Relaxed structures: P63/mmc Mg(0001) on Pm-3m Ti3AlC(100)

12 cells of Mg(0001) on 6 of Ti3AlC(100), with [11-20] along [012]; the film is strained by +4.2% and −2.7% in the plane and −0.4% along its normal. The learned potential PET-MAD placed the film on the substrate, for up to three pairs of terminations. DFT then relaxed up to 6 Å on each side of the interface, with the rest of the substrate held and the rest of the film rigid, and the same atoms of each slab alone.

The interface (Al18C18Mg60Ti54), relaxed in r2SCAN+rVV10:
150
Lattice="4.163 8.326 0 -8.326 8.326 0 0 0 36" pbc="T T F"
Ti -2.082 2.083 6.544
Ti -6.245 6.246 6.544
Ti -2.082 6.246 6.544
Ti 2.081 6.246 6.544
Ti -6.245 10.409 6.544
Ti -2.082 10.409 6.544
Al -4.16 4.165 6.627
Al 0.003 4.165 6.627
Al -8.323 8.328 6.627
Al -4.16 8.328 6.627
Al 0.003 8.328 6.627
Al -4.16 12.491 6.627
C -2.081 2.081 8.558
Ti 0 2.081 8.567
Ti -2.078 4.162 8.569
C -6.244 6.244 8.558
Ti -4.163 6.244 8.567
C -2.081 6.244 8.558
Ti 0 6.244 8.567
C 2.082 6.244 8.558
Ti -6.241 8.325 8.569
Ti -2.078 8.325 8.569
Ti 2.085 8.325 8.569
C -6.244 10.407 8.558
Ti -4.163 10.407 8.567
C -2.081 10.407 8.558
Ti 0 10.407 8.567
Ti -6.241 12.488 8.569
Ti -2.078 12.488 8.569
Ti -4.163 14.57 8.567
Al 0.001 0.003 10.641
Ti -2.079 2.082 10.633
Al -4.162 4.166 10.641
Al 0.001 4.166 10.641
Ti -6.241 6.245 10.633
Ti -2.079 6.245 10.633
Ti 2.084 6.245 10.633
Al -4.162 8.329 10.641
Al 0.001 8.329 10.641
Ti -6.241 10.408 10.633
Ti -2.079 10.408 10.633
Al -4.162 12.492 10.641
C -2.081 2.083 12.709
Ti 0.002 2.083 12.708
Ti -2.08 4.165 12.703
C -6.244 6.248 12.717
Ti -4.163 6.247 12.711
C -2.08 6.246 12.711
Ti 0.003 6.233 12.702
C 2.083 6.246 12.714
Ti -6.244 8.328 12.713
Ti -2.071 8.327 12.707
Ti 2.075 8.327 12.708
C -6.242 10.408 12.715
Ti -4.161 10.399 12.697
C -2.08 10.41 12.711
Ti 0 10.422 12.704
Ti -6.228 12.489 12.7
Ti -2.094 12.493 12.702
Ti -4.163 14.582 12.699
Ti -2.088 2.091 14.778
Al -4.176 4.179 14.789
Al 0.014 4.152 14.792
Ti -2.069 6.237 14.782
Ti 2.088 6.233 14.785
Al -4.148 8.327 14.797
Al 0.002 8.325 14.79
Al 4.149 8.33 14.799
Ti -6.228 10.409 14.788
Ti -2.088 10.417 14.778
Al -4.162 12.492 14.807
Ti -2.099 14.578 14.795
Ti -0.005 2.083 16.806
Ti -2.087 4.165 16.787
Ti 0.013 6.16 16.813
Ti -4.159 6.256 16.793
Ti -6.247 8.325 16.78
Ti -2.001 8.317 16.828
Ti 2.001 8.332 16.829
Ti -0.013 10.482 16.796
Ti -2.133 12.518 16.847
Ti -4.177 14.622 16.843
C -2.066 6.243 16.942
C 2.079 6.239 16.936
C -6.234 10.402 16.948
Ti -4.144 10.362 16.851
C -2.079 10.417 16.916
C 2.068 10.409 16.929
Ti -6.182 12.47 16.858
C -6.252 6.255 16.979
Mg -1.863 6.05 19.123
Mg 2.022 6.211 19.129
Mg -3.867 8.185 19.132
Mg -0.008 8.323 19.122
Mg -6.076 10.096 19.127
Mg -1.995 10.439 19.101
Mg 1.819 10.601 19.099
Mg 0.16 3.875 19.193
Mg -4.342 4.414 19.172
Mg -6.411 6.568 19.167
Mg 3.864 8.547 19.153
Mg -4.145 12.467 19.211
Mg 0.114 5.552 21.741
Mg -1.731 8.128 21.691
Mg 1.662 8.213 21.688
Mg -0.183 10.806 21.712
Mg -1.175 2.647 21.835
Mg -3.039 5.311 21.843
Mg -3.478 10.76 21.784
Mg -1.965 13.46 21.793
Mg -5.03 13.782 21.838
Mg -4.844 8.009 21.9
Mg -7.761 8.161 21.921
Mg -6.51 11.076 21.871
Mg -2.767 3.554 24.374
Mg 0.355 3.554 24.374
Mg -4.502 6.33 24.374
Mg -1.379 6.33 24.374
Mg 1.743 6.33 24.374
Mg -6.236 9.105 24.374
Mg -3.114 9.105 24.374
Mg 0.008 9.105 24.374
Mg 3.13 9.105 24.374
Mg -4.849 11.88 24.374
Mg -1.726 11.88 24.374
Mg -3.461 14.656 24.374
Mg -1.247 2.575 26.957
Mg -2.982 5.35 26.957
Mg 0.141 5.35 26.957
Mg -7.838 8.125 26.957
Mg -4.716 8.125 26.957
Mg -1.594 8.125 26.957
Mg 1.528 8.125 26.957
Mg -6.451 10.9 26.957
Mg -3.329 10.9 26.957
Mg -0.206 10.9 26.957
Mg -5.063 13.676 26.957
Mg -1.941 13.676 26.957
Mg -2.765 3.557 29.561
Mg 0.357 3.557 29.561
Mg -4.5 6.332 29.561
Mg -1.377 6.332 29.561
Mg 1.745 6.332 29.561
Mg -6.234 9.108 29.561
Mg -3.112 9.108 29.561
Mg 0.01 9.108 29.561
Mg 3.133 9.108 29.561
Mg -4.847 11.883 29.561
Mg -1.724 11.883 29.561
Mg -3.459 14.658 29.561

The strained slab of P63/mmc Mg(0001) alone (Mg60), relaxed in r2SCAN+rVV10:
60
Lattice="4.163 8.326 0 -8.326 8.326 0 0 0 24" pbc="T T F"
Mg -2.768 3.554 6.882
Mg 0.354 3.554 6.882
Mg -4.502 6.33 6.883
Mg -1.38 6.329 6.882
Mg 1.743 6.329 6.885
Mg -6.236 9.105 6.886
Mg -3.114 9.104 6.882
Mg 0.008 9.104 6.883
Mg 3.13 9.105 6.882
Mg -4.849 11.881 6.883
Mg -1.727 11.88 6.882
Mg -3.461 14.655 6.883
Mg -1.266 2.568 9.448
Mg -3 5.342 9.449
Mg 0.122 5.343 9.448
Mg -7.857 8.12 9.448
Mg -4.735 8.118 9.449
Mg -1.613 8.118 9.448
Mg 1.51 8.12 9.449
Mg -6.47 10.895 9.449
Mg -3.348 10.893 9.448
Mg -0.226 10.893 9.449
Mg -5.081 13.669 9.45
Mg -1.96 13.668 9.448
Mg -2.764 3.557 12
Mg 0.358 3.557 12
Mg -4.499 6.332 12
Mg -1.377 6.332 12
Mg 1.746 6.332 12
Mg -6.234 9.107 12
Mg -3.111 9.107 12
Mg 0.011 9.107 12
Mg 3.133 9.107 12
Mg -4.846 11.883 12
Mg -1.724 11.883 12
Mg -3.458 14.658 12
Mg -1.244 2.577 14.584
Mg -2.979 5.352 14.584
Mg 0.143 5.352 14.584
Mg -7.836 8.127 14.584
Mg -4.713 8.127 14.584
Mg -1.591 8.127 14.584
Mg 1.531 8.127 14.584
Mg -6.448 10.903 14.584
Mg -3.326 10.903 14.584
Mg -0.204 10.903 14.584
Mg -5.06 13.678 14.584
Mg -1.938 13.678 14.584
Mg -2.762 3.559 17.187
Mg 0.36 3.559 17.187
Mg -4.497 6.335 17.187
Mg -1.375 6.335 17.187
Mg 1.748 6.335 17.187
Mg -6.231 9.11 17.187
Mg -3.109 9.11 17.187
Mg 0.013 9.11 17.187
Mg 3.135 9.11 17.187
Mg -4.844 11.885 17.187
Mg -1.722 11.885 17.187
Mg -3.456 14.661 17.187

The interface (Al18C18Mg60Ti54), relaxed in r2SCAN+rVV10:
150
Lattice="4.163 8.326 0 -8.326 8.326 0 0 0 38.4" pbc="T T F"
C -2.082 2.08 7.627
C -6.245 6.243 7.627
C -2.082 6.243 7.627
C 2.081 6.243 7.627
C -6.245 10.406 7.627
C -2.082 10.406 7.627
Ti 0 2.081 7.914
Ti -2.083 4.161 7.914
Ti 2.08 4.161 7.914
Ti -4.163 6.244 7.914
Ti 0 6.244 7.914
Ti -6.246 8.324 7.914
Ti -2.083 8.324 7.914
Ti 2.08 8.324 7.914
Ti -4.163 10.407 7.914
Ti -0.001 10.407 7.914
Ti -2.083 12.487 7.914
Ti -4.163 14.57 7.914
Al -0.001 0.001 9.813
Al -4.164 4.164 9.813
Al -0.002 4.164 9.813
Ti -2.083 6.244 9.844
Ti 2.08 6.244 9.844
Al -4.164 8.327 9.813
Al -0.001 8.327 9.813
Ti -6.246 10.407 9.844
Ti -2.083 10.407 9.844
Ti 2.08 10.407 9.844
Al -4.164 12.49 9.813
Ti -2.083 14.57 9.844
Ti -0.004 2.078 11.909
Ti -2.08 4.162 11.911
Ti -4.167 6.241 11.909
C -2.085 6.243 11.899
Ti -0.004 6.241 11.909
C 2.078 6.243 11.899
Ti -6.243 8.325 11.911
Ti -2.08 8.325 11.911
Ti 2.083 8.325 11.911
C -6.248 10.406 11.899
Ti -4.167 10.404 11.909
C -2.085 10.406 11.899
Ti -0.004 10.404 11.909
C 2.078 10.406 11.899
Ti -6.243 12.488 11.911
Ti -2.08 12.488 11.911
Ti -4.167 14.567 11.909
C -2.085 14.569 11.899
Ti -2.083 2.084 13.976
Al -4.164 4.163 13.974
Al -0.005 4.163 13.97
Ti -6.242 6.241 13.984
Ti -2.087 6.236 13.982
Ti 2.081 6.24 13.978
Al -4.168 8.322 13.973
Al -0.003 8.325 13.971
Ti -6.247 10.407 13.978
Ti -2.084 10.41 13.979
Al -4.164 12.487 13.973
Al -4.16 16.648 13.968
Ti -0.002 2.075 16.022
Ti -2.082 4.163 16.042
Ti 2.059 4.167 16.024
Ti -0.008 6.258 16.02
Ti -6.246 8.322 16.034
Ti -2.104 8.33 16.023
Ti 2.099 8.321 16.012
Ti -4.173 10.419 16.024
Ti 0.004 10.396 16.027
Ti -2.067 12.482 16.038
Ti -4.16 14.558 16.025
C -2.081 2.082 16.053
Ti -4.166 6.24 16.053
C -2.086 6.245 16.069
C 2.079 6.244 16.056
C -6.249 10.405 16.058
C -2.084 10.406 16.061
C -2.082 14.565 16.074
Al -0.039 4.2 18.039
Al 0.002 8.327 17.994
Al -4.17 12.486 18.006
Ti 2.069 6.253 18.118
Ti -2.144 6.364 18.146
Al -4.206 8.366 18.065
Ti 2.163 10.315 18.122
Ti -2.092 10.398 18.131
Ti -6.317 10.482 18.127
Al 0.037 12.446 18.08
Al -4.127 16.61 18.05
Ti -2.029 14.474 18.154
Mg -2.009 4.182 20.329
Mg 0.302 10.069 20.347
Mg -0.002 2.075 20.351
Mg 1.623 4.504 20.442
Mg -4.145 6.219 20.446
Mg -0.296 6.698 20.439
Mg 2.437 8.038 20.443
Mg -6.279 8.309 20.377
Mg -4.534 10.871 20.437
Mg -2.492 8.743 20.531
Mg -1.749 12.108 20.481
Mg -3.943 14.141 20.462
Mg -1.727 1.872 22.942
Mg -3.501 4.526 23.033
Mg -0.253 4.584 22.994
Mg -6.75 10.28 22.966
Mg -4.064 15.909 23.027
Mg -2.015 7.254 23.085
Mg 1.096 7.398 23.113
Mg -5.075 7.495 23.105
Mg -0.703 10.117 23.13
Mg -5.383 13.024 23.114
Mg -3.674 10.211 23.17
Mg -2.386 13.093 23.155
Mg -0.03 2.853 25.634
Mg -4.887 5.629 25.634
Mg -1.765 5.629 25.634
Mg 1.357 5.629 25.634
Mg -6.622 8.404 25.634
Mg -3.499 8.404 25.634
Mg -0.377 8.404 25.634
Mg 2.745 8.404 25.634
Mg -5.234 11.179 25.634
Mg -2.112 11.179 25.634
Mg 1.01 11.179 25.634
Mg -3.846 13.955 25.634
Mg -1.633 1.873 28.218
Mg -3.367 4.649 28.218
Mg -0.245 4.649 28.218
Mg -5.102 7.424 28.218
Mg -1.979 7.424 28.218
Mg 1.143 7.424 28.218
Mg -6.836 10.199 28.218
Mg -3.714 10.199 28.218
Mg -0.592 10.199 28.218
Mg -5.449 12.975 28.218
Mg -2.326 12.975 28.218
Mg -4.061 15.75 28.218
Mg -0.028 2.856 30.821
Mg -4.885 5.631 30.821
Mg -1.763 5.631 30.821
Mg 1.359 5.631 30.821
Mg -6.62 8.407 30.821
Mg -3.497 8.407 30.821
Mg -0.375 8.407 30.821
Mg 2.747 8.407 30.821
Mg -5.232 11.182 30.821
Mg -2.11 11.182 30.821
Mg 1.013 11.182 30.821
Mg -3.844 13.957 30.821
